Relaxed structures: Fd-3m La2Hf2O7(110) on Pnnm InS(100)

1 cell of La2Hf2O7(110) on 2 of InS(100), with [1-10] along [001]; the film is strained by +4.2% and −0.3% in the plane and −1.1% along its normal. The learned potential PET-MAD placed the film on the substrate, for up to three pairs of terminations. DFT then relaxed up to 6 Å on each side of the interface, with the rest of the substrate held and the rest of the film rigid, and the same atoms of each slab alone.

The interface (20 Hf, 40 In, 20 La, 70 O and 40 S atoms), relaxed in r2SCAN+rVV10:
190
Lattice="7.9088 0 0 0 10.6999 0 0 0 57.6" pbc="T T F"
S 0.004 6.6 7.071
S 3.959 6.6 7.071
In 1.982 6.918 8.404
In 5.936 6.918 8.404
S 1.981 9.19 9.556
S 5.935 9.19 9.556
In 1.972 4.712 10.269
In 5.926 4.712 10.269
In 0.004 9.355 11.112
In 3.958 9.355 11.112
S 3.949 3.404 11.274
S 7.903 3.404 11.274
S 0.005 6.921 11.931
S 3.959 6.921 11.931
In 3.954 1.146 12.41
In 7.908 1.146 12.41
In 1.982 6.64 13.543
In 5.937 6.64 13.543
S 1.977 1.636 13.972
S 5.932 1.636 13.972
S 1.977 9.064 14.141
S 5.932 9.064 14.141
In 1.977 4.075 14.616
In 5.932 4.075 14.616
In 0 9.425 15.74
In 3.954 9.425 15.74
S 0 3.714 16.216
S 3.954 3.714 16.216
S 0 6.986 16.385
S 3.954 6.986 16.385
In 0 1.275 16.86
In 3.954 1.275 16.86
In 1.977 6.625 17.984
In 5.932 6.625 17.984
S 1.977 1.636 18.459
S 5.932 1.636 18.459
S 1.977 9.064 18.629
S 5.932 9.064 18.629
In 1.977 4.075 19.104
In 5.932 4.075 19.104
In 0 9.425 20.228
In 3.954 9.425 20.228
S 0 3.714 20.703
S 3.954 3.714 20.703
S 0 6.986 20.872
S 3.954 6.986 20.872
In 0 1.275 21.348
In 3.954 1.275 21.348
In 1.977 6.625 22.472
In 5.932 6.625 22.472
S 1.977 1.636 22.947
S 5.932 1.636 22.947
S 1.977 9.064 23.116
S 5.932 9.064 23.116
In 1.977 4.075 23.592
In 5.932 4.075 23.592
In 0 9.425 24.715
In 3.954 9.425 24.715
S 3.95 3.693 25.185
S 7.906 3.7 25.183
S 0.05 7.003 25.391
S 3.98 6.994 25.371
In 3.924 1.252 25.897
In 7.884 1.257 25.865
In 5.963 6.6 26.939
In 2.02 6.588 26.966
S 5.918 1.607 27.445
S 1.932 1.583 27.458
S 6.104 8.939 27.809
S 2.231 8.829 28.047
In 1.87 4.037 28.054
In 5.864 4.056 28.058
In 0.141 9.376 29.444
In 4.287 9.452 29.528
S 3.869 3.767 29.589
S 7.815 3.859 29.635
In 3.809 1.31 30.49
In 7.775 1.338 30.483
O 0.333 7.653 30.56
O 4.851 8.173 31.041
La 3.806 6.138 31.592
Hf 7.764 6.145 31.671
S 1.836 1.616 31.948
S 5.796 1.592 31.956
O 1.549 5.22 32.021
O 5.981 5.234 31.98
O 3.755 4.475 33.424
O 7.697 7.103 33.371
O 3.572 7.563 33.43
La 5.543 9.159 33.368
Hf 1.759 3.838 33.614
Hf 5.737 3.839 33.574
La 1.742 9.175 33.632
O 7.606 10.135 33.647
O 3.7 10.524 33.595
O 7.701 3.314 33.7
O 2.16 2.427 35.005
O 5.291 2.417 34.967
La 7.58 1.122 35.133
O 5.971 5.143 35.066
O 1.484 5.159 35.084
Hf 3.715 1.006 35.284
La 3.736 6.465 35.396
Hf 7.652 6.463 35.367
O 6.08 7.781 35.626
O 1.293 7.8 35.664
O 2.054 10.478 35.711
O 5.355 10.502 35.728
O 3.716 1.881 37.203
O 7.654 2.388 37.176
La 1.746 3.677 37.237
O 7.658 5.546 37.198
O 3.704 8.243 37.184
Hf 1.7 9.109 37.241
Hf 5.713 9.11 37.212
La 5.67 3.684 37.252
O 3.709 4.996 37.252
O 7.658 9.875 37.289
O 1.36 7.727 38.752
O 6.053 7.729 38.756
O 2.1 10.421 38.755
O 5.313 10.421 38.755
Hf 3.708 1.049 39.092
La 7.66 1.05 39.091
La 3.706 6.4 39.09
Hf 7.66 6.401 39.09
O 2.102 2.38 39.429
O 5.312 2.379 39.43
O 1.359 5.071 39.427
O 6.053 5.07 39.424
O 3.706 0.177 40.968
O 7.662 2.88 40.964
Hf 1.728 3.724 40.968
Hf 5.684 3.728 40.968
O 3.707 4.571 40.972
O 7.663 7.271 40.968
O 3.708 7.769 40.968
La 1.729 9.073 40.968
La 5.684 9.075 40.969
O 7.661 10.38 40.968
O 2.099 2.379 42.51
O 5.314 2.377 42.506
O 1.359 5.071 42.51
O 6.055 5.071 42.509
La 7.661 1.05 42.844
Hf 3.706 1.051 42.845
La 3.706 6.4 42.845
Hf 7.662 6.399 42.846
O 1.358 7.729 43.184
O 6.057 7.73 43.183
O 2.099 10.42 43.178
O 5.313 10.42 43.181
O 3.708 1.921 44.723
O 7.662 2.419 44.722
La 1.729 3.725 44.724
La 5.684 3.723 44.722
O 3.706 5.03 44.722
O 7.66 5.527 44.722
O 3.707 8.23 44.719
Hf 1.73 9.078 44.722
Hf 5.683 9.074 44.722
O 7.661 9.921 44.726
O 2.085 10.447 46.218
O 5.31 10.417 46.238
O 1.376 7.725 46.25
O 6.036 7.722 46.252
La 3.685 6.514 46.536
Hf 7.659 6.498 46.5
Hf 3.695 0.965 46.734
La 7.706 1.043 46.756
O 6.009 5.119 46.849
O 1.424 5.136 46.856
O 5.28 2.337 47.103
O 2.146 2.356 47.119
O 7.679 3.094 48.294
Hf 5.793 3.877 48.335
Hf 1.657 3.932 48.374
O 7.657 7.187 48.395
O 7.655 10.228 48.398
La 5.638 9.121 48.509
O 3.705 10.557 48.469
O 3.726 4.485 48.592
O 3.724 7.543 48.553
La 1.731 9.063 48.609
O 1.218 5.047 49.987
O 6.074 5.001 50.004
Hf 7.692 6.551 50.211
La 4.025 6.202 50.321
O 5.884 7.604 50.497
O 1.28 7.814 50.551

The strained slab of Fd-3m La2Hf2O7(110) alone (20 Hf, 20 La and 70 O atoms), relaxed in r2SCAN+rVV10:
110
Lattice="7.9088 0 0 0 10.6999 0 0 0 33.6" pbc="T T F"
O 1.285 7.759 7.223
O 5.888 7.574 7.275
La 3.989 6.172 7.45
Hf 7.686 6.518 7.566
O 1.232 5.022 7.776
O 6.067 4.965 7.751
O 3.72 4.486 9.177
O 3.712 7.522 9.221
La 1.717 9.003 9.175
La 5.657 9.046 9.264
O 7.648 10.211 9.324
O 3.697 10.507 9.275
Hf 1.659 3.928 9.403
Hf 5.78 3.874 9.439
O 7.648 7.147 9.382
O 7.672 3.101 9.48
O 2.151 2.331 10.601
O 5.263 2.315 10.626
La 7.704 1.062 10.939
O 1.43 5.122 10.921
O 5.992 5.108 10.925
Hf 3.692 0.928 10.975
La 3.684 6.492 11.256
Hf 7.657 6.471 11.305
O 1.352 7.732 11.515
O 6.053 7.73 11.518
O 5.324 10.425 11.511
O 2.057 10.455 11.526
O 3.701 1.879 12.989
O 7.659 2.371 12.996
O 3.699 8.225 13.031
Hf 1.706 9.115 13.041
Hf 5.694 9.113 13.044
La 1.758 3.628 13.071
La 5.644 3.62 13.069
O 3.703 4.98 13.056
O 7.662 5.473 13.061
O 7.654 9.856 13.093
O 1.355 7.715 14.574
O 6.048 7.717 14.578
O 2.095 10.409 14.577
O 5.308 10.409 14.578
Hf 3.703 1.037 14.914
La 7.655 1.038 14.913
La 3.701 6.388 14.912
Hf 7.655 6.389 14.913
O 1.354 5.059 15.249
O 6.048 5.058 15.246
O 2.097 2.368 15.251
O 5.307 2.368 15.252
O 3.701 0.165 16.79
O 7.656 2.868 16.787
Hf 1.723 3.712 16.79
Hf 5.679 3.716 16.79
O 3.701 4.559 16.794
O 7.658 7.259 16.791
O 3.703 7.757 16.79
La 1.724 9.061 16.79
La 5.678 9.063 16.791
O 7.655 10.368 16.79
O 2.093 2.367 18.332
O 5.309 2.366 18.329
O 1.354 5.059 18.332
O 6.05 5.059 18.331
Hf 3.701 1.039 18.667
La 7.655 1.038 18.667
La 3.701 6.388 18.668
Hf 7.657 6.387 18.669
O 1.353 7.717 19.006
O 6.051 7.718 19.006
O 2.093 10.408 19.001
O 5.308 10.409 19.004
O 3.703 1.909 20.545
O 7.657 2.408 20.544
La 1.724 3.714 20.546
La 5.678 3.711 20.544
O 3.701 5.018 20.544
O 7.655 5.515 20.544
O 3.702 8.218 20.541
Hf 1.725 9.066 20.544
Hf 5.678 9.062 20.545
O 7.656 9.909 20.549
O 2.08 10.435 22.04
O 1.371 7.713 22.073
O 6.03 7.71 22.074
O 5.305 10.405 22.06
Hf 7.654 6.486 22.323
La 3.68 6.503 22.358
Hf 3.69 0.953 22.556
La 7.701 1.032 22.578
O 1.419 5.124 22.679
O 6.004 5.107 22.671
O 2.141 2.345 22.941
O 5.275 2.325 22.926
O 7.673 3.082 24.116
Hf 1.651 3.92 24.196
Hf 5.788 3.865 24.157
O 7.652 7.175 24.217
O 7.65 10.216 24.221
La 5.633 9.11 24.331
O 3.7 10.545 24.291
O 3.721 4.473 24.414
O 3.719 7.531 24.375
La 1.726 9.051 24.432
O 1.213 5.035 25.809
O 6.069 4.989 25.826
Hf 7.687 6.539 26.033
La 4.02 6.19 26.143
O 5.879 7.592 26.32
O 1.275 7.802 26.373
